Relaxed structures from a DFT study of the aqueous oxidation of the Si-H bond of Si(SiH3)3-H (a cluster model of silicon) by H2O2 with NH3; 3 further explicit waters, its parts already together, multistep oxidation

They can include metastable forms and fragments. Learned potentials proposed many of the starting structures.

The reactants' complex (21 H, 1 N, 5 O and 4 Si atoms, singlet), relaxed in B3LYP-D4 in a continuum of water:
31
pbc="F F F"
Si 0.078 -3.291 0.312
Si -1.579 -1.666 -0.034
Si -2.224 -0.708 2.009
Si -3.446 -2.67 -1.041
H -1.054 -0.61 -0.944
O 2.558 0.783 0.436
O 1.418 0.501 1.273
N 2.051 -0.538 -1.807
O 0.622 4.471 -0.317
O -0.533 2.085 0.323
O 3.105 3.428 0.069
H -0.47 -4.388 1.152
H 1.264 -2.718 0.999
H 0.521 -3.87 -0.985
H -3.196 0.396 1.791
H -2.881 -1.749 2.844
H -1.057 -0.176 2.758
H -4.523 -1.672 -1.281
H -3.08 -3.287 -2.344
H -3.984 -3.735 -0.153
H 3.568 3.729 0.866
H 2.314 -1.526 -1.773
H 2.561 -0.126 -2.593
H 2.362 0.253 -0.433
H 1.058 -0.504 -2.049
H 0.436 5.152 0.348
H 1.556 4.185 -0.145
H 0.709 1.108 0.914
H -0.885 1.7 -0.494
H 2.906 2.471 0.232
H -0.174 2.972 0.064

The products' complex (21 H, 1 N, 5 O and 4 Si atoms, singlet), relaxed in B3LYP-D4 in a continuum of water:
31
pbc="F F F"
Si 2.547 -1.595 -0.756
Si 0.906 -1.046 0.848
Si 2.037 -0.651 2.881
Si -0.412 -2.978 1.165
H 0.942 3.298 -2.96
O 0.007 0.223 0.379
O 0.177 3.19 -2.376
N -0.975 0.563 -2.115
O -3.714 0.606 -1.202
O 1.095 2.603 0.128
O -2.469 0.525 1.228
H 1.929 -1.907 -2.077
H 3.345 -2.784 -0.342
H 3.5 -0.469 -0.974
H 2.971 0.506 2.777
H 1.085 -0.349 3.988
H 2.839 -1.839 3.29
H 0.41 -4.133 1.626
H -1.477 -2.749 2.183
H -1.094 -3.387 -0.096
H -0.612 1.489 -2.417
H 0.56 3.055 -1.47
H -0.724 -0.155 -2.8
H -2.007 0.602 -1.998
H -0.548 0.342 -1.164
H -3.344 0.589 -0.281
H -4.176 1.455 -1.272
H 0.682 1.695 0.274
H 0.727 3.167 0.824
H -2.695 -0.254 1.759
H -1.51 0.387 0.951

An intermediate (21 H, 1 N, 5 O and 4 Si atoms, singlet), relaxed in B3LYP-D4 in a continuum of water:
31
pbc="F F F"
Si 0.044 -2.505 2.445
Si 0.108 -2.008 0.159
Si -1.508 -2.923 -1.268
Si 1.824 -0.661 -0.715
H 1.022 -3.266 -0.085
O -0.959 -0.303 0.399
O -2.262 -0.543 1.003
N 1.328 3.434 0.49
O 0.086 1.505 2.065
O 0.102 3.279 -2.025
O -1.535 1.123 -1.805
H -0.64 -1.523 3.333
H -0.61 -3.827 2.673
H 1.44 -2.643 2.957
H -2.75 -2.117 -1.464
H -0.922 -3.131 -2.625
H -1.94 -4.268 -0.787
H 1.604 0.807 -0.804
H 2.146 -1.13 -2.095
H 3.059 -0.863 0.099
H -1.294 0.586 -1
H -2.843 -0.641 0.228
H 2.335 3.256 0.412
H 0.892 3.394 -0.465
H 0.752 3.092 -2.718
H -0.288 0.806 1.457
H 0.681 1.03 2.664
H 1.187 4.364 0.898
H 0.89 2.703 1.109
H -1.475 0.502 -2.547
H -0.476 2.472 -1.988
